Relaxed crystal structures

NaZr3Te6 (P-3m1), relaxed in r2SCAN+rVV10:
{"group": "P-3m1", "cell": {"a": 4.016, "c": 21.204}, "sites": [["Na", "1a", 0, 0, 0], ["Zr", "1b", 0, 0, 0.5], ["Zr", "2c", 0, 0, 0.1862], ["Te", "2d", "1/3", "2/3", 0.1003], ["Te", "2d", "1/3", "2/3", 0.4171], ["Te", "2d", "1/3", "2/3", 0.7324]]}

NaZr3Te6 (P-31m), relaxed in r2SCAN+rVV10:
{"group": "P-31m", "cell": {"a": 6.951, "c": 7.575}, "sites": [["Na", "1b", 0, 0, 0.5], ["Zr", "1a", 0, 0, 0], ["Zr", "2c", "1/3", "2/3", 0], ["Te", "6k", 0.3379, 0, 0.2337]]}

Sc4SiTe3 (R-3m), relaxed in r2SCAN+rVV10:
{"group": "R-3m", "cell": {"a": 4.056, "c": 40.574}, "sites": [["Si", "3a", 0, 0, 0], ["Sc", "6c", 0, 0, 0.1245], ["Te", "6c", 0, 0, 0.2521], ["Sc", "6c", 0, 0, 0.3672], ["Te", "3b", 0, 0, 0.5]]}
